Relaxed structures: Ba2Al2P2O

In Ba2Al2P2O, a fraction x of the O atoms was replaced by N. Every composition used one cell of 14 atoms with 2 of these sites, and the atoms and the lattice relaxed.

Ba2Al2P2O (I4/mmm), relaxed in r2SCAN (VASP):
{"group": "I4/mmm", "cell": {"a": 3.978, "c": 21.282}, "sites": [["Al", "4c", 0, 0.5, 0], ["Ba", "4e", 0, 0, 0.1499], ["O", "2a", 0, 0, 0], ["P", "4e", 0, 0, 0.4244]]}

Ba2Al2P2O (started in I4/mmm), relaxed in r2SCAN-L (VASP):
{"group": "Fmmm", "cell": {"a": 5.623, "b": 5.624, "c": 21.052}, "sites": [["Al", "8e", 0.25, 0.25, 0], ["Ba", "8i", 0, 0, 0.1511], ["O", "4a", 0, 0, 0], ["P", "8i", 0, 0, 0.4237]]}

Ba4Al4P4ON (Cmmm), relaxed in PBEsol (VASP):
{"group": "Cmmm", "cell": {"a": 5.676, "b": 20.684, "c": 5.677}, "sites": [["Al", "8o", 0.2439, 0, 0.2441], ["Ba", "4i", 0, 0.1419, 0], ["Ba", "4j", 0, 0.3571, 0.5], ["N", "2a", 0, 0, 0], ["O", "2c", 0, 0.5, 0.5], ["P", "4i", 0, 0.4212, 0], ["P", "4j", 0, 0.0788, 0.5]]}

Ba4Al4P4ON (Cmmm), relaxed in r2SCAN-L (VASP):
{"group": "Cmmm", "cell": {"a": 5.668, "b": 21.077, "c": 5.669}, "sites": [["Al", "8o", 0.2437, 0, 0.2437], ["Ba", "4i", 0, 0.144, 0], ["Ba", "4j", 0, 0.3552, 0.5], ["N", "2a", 0, 0, 0], ["O", "2c", 0, 0.5, 0.5], ["P", "4i", 0, 0.4228, 0], ["P", "4j", 0, 0.0772, 0.5]]}

Ba2Al2P2N (I4/mmm), relaxed in r2SCAN (VASP):
{"group": "I4/mmm", "cell": {"a": 4.044, "c": 21.417}, "sites": [["Al", "4c", 0, 0.5, 0], ["Ba", "4e", 0, 0, 0.1359], ["N", "2a", 0, 0, 0], ["P", "4e", 0, 0, 0.4229]]}

Ba2Al2P2N (I4/mmm), relaxed in PBEsol (VASP):
{"group": "I4/mmm", "cell": {"a": 4.048, "c": 20.1}, "sites": [["Al", "4c", 0, 0.5, 0], ["Ba", "4e", 0, 0, 0.14], ["N", "2a", 0, 0, 0], ["P", "4e", 0, 0, 0.4185]]}

Ba2Al2P2N (I4/mmm), relaxed in r2SCAN-L (VASP):
{"group": "I4/mmm", "cell": {"a": 4.043, "c": 20.984}, "sites": [["Al", "4c", 0, 0.5, 0], ["Ba", "4e", 0, 0, 0.138], ["N", "2a", 0, 0, 0], ["P", "4e", 0, 0, 0.4216]]}
